Relaxed crystal structures

Sr2SBr2 (P-3m1), relaxed in optB86b-vdW:
{"group": "P-3m1", "cell": {"a": 4.378, "c": 9.707}, "sites": [["Sr", "2d", "1/3", "2/3", 0.1749], ["S", "1a", 0, 0, 0], ["Br", "2d", "1/3", "2/3", 0.6553]]}

Y2CBr2 (P-3m1), relaxed in optB86b-vdW:
{"group": "P-3m1", "cell": {"a": 3.741, "c": 9.751}, "sites": [["Y", "2d", "1/3", "2/3", 0.1367], ["C", "1a", 0, 0, 0], ["Br", "2d", "1/3", "2/3", 0.6658]]}

MoO2Br2 (Fmm2), relaxed in optB86b-vdW:
{"group": "Fmm2", "cell": {"a": 15.019, "b": 5.465, "c": 5.494}, "sites": [["Mo", "4a", 0, 0, 0.5], ["O", "8c", 0, 0.2473, 0.7024], ["Br", "8d", 0.1614, 0, 0.4142]]}

MoO2Br2 (Cc), relaxed in optB86b-vdW:
{"group": "Cc", "cell": {"a": 15.54, "b": 3.909, "c": 7.645, "beta": 104.11}, "sites": [["Mo", "4a", 0, 0.0669, 0.025], ["O", "4a", 0, 0.0095, 0.2537], ["O", "4a", 0, 0.5105, 0.007], ["Br", "4a", 0.1612, -0.016, 0.0653], ["Br", "4a", -0.1612, -0.0163, -0.0945]]}

WO2Br2 (Fmm2), relaxed in optB86b-vdW:
{"group": "Fmm2", "cell": {"a": 15.295, "b": 5.413, "c": 5.427}, "sites": [["W", "4a", 0, 0, 0.5], ["O", "8c", 0, 0.2504, 0.7177], ["Br", "8d", 0.1605, 0, 0.4442]]}

HfH2Br2 (P-4m2), relaxed in optB86b-vdW:
{"group": "P-4m2", "cell": {"a": 3.62, "c": 6.938}, "sites": [["Hf", "1a", 0, 0, 0], ["H", "2g", 0, 0.5, 0.1013], ["Br", "2g", 0, 0.5, 0.708]]}

ThH2Br2 (P-4m2), relaxed in optB86b-vdW:
{"group": "P-4m2", "cell": {"a": 4.166, "c": 6.706}, "sites": [["Th", "1a", 0, 0, 0], ["H", "2g", 0, 0.5, 0.1203], ["Br", "2g", 0, 0.5, 0.6887]]}

ThH2Br2 (P-3m1), relaxed in optB86b-vdW:
{"group": "P-3m1", "cell": {"a": 3.856, "c": 7.523}, "sites": [["Th", "1a", 0, 0, 0], ["H", "2d", "1/3", "2/3", 0.9387], ["Br", "2d", "1/3", "2/3", 0.2923]]}

HfH2Br2 (P-3m1), relaxed in optB86b-vdW:
{"group": "P-3m1", "cell": {"a": 3.445, "c": 7.586}, "sites": [["Hf", "1a", 0, 0, 0], ["H", "2d", "1/3", "2/3", 0.9469], ["Br", "2d", "1/3", "2/3", 0.284]]}

ThH2Br2 (R-3m), relaxed in optB86b-vdW:
{"group": "R-3m", "cell": {"a": 3.855, "c": 22.669}, "sites": [["Th", "3a", 0, 0, 0], ["H", "6c", 0, 0, 0.3537], ["Br", "6c", 0, 0, 0.2363]]}

Ba2OBr2 (P-3m1), relaxed in optB86b-vdW:
{"group": "P-3m1", "cell": {"a": 4.282, "c": 9.839}, "sites": [["Ba", "2d", "1/3", "2/3", 0.1494], ["O", "1a", 0, 0, 0], ["Br", "2d", "1/3", "2/3", 0.6555]]}

ThH2Br2 (Cmcm), relaxed in optB86b-vdW:
{"group": "Cmcm", "cell": {"a": 12.689, "b": 9.539, "c": 3.718}, "sites": [["Th", "4c", 0, 0.1655, 0.25], ["H", "8g", 0.0796, 0.9466, 0.25], ["Br", "8g", 0.1382, 0.67, 0.25]]}

ThH2Br2 (P63mc), relaxed in optB86b-vdW:
{"group": "P6_3mc", "cell": {"a": 3.856, "c": 15.074}, "sites": [["Th", "2b", "1/3", "2/3", 0], ["H", "2a", 0, 0, 0.9694], ["H", "2b", "1/3", "2/3", 0.5306], ["Br", "2a", 0, 0, 0.1459], ["Br", "2b", "1/3", "2/3", 0.3541]]}
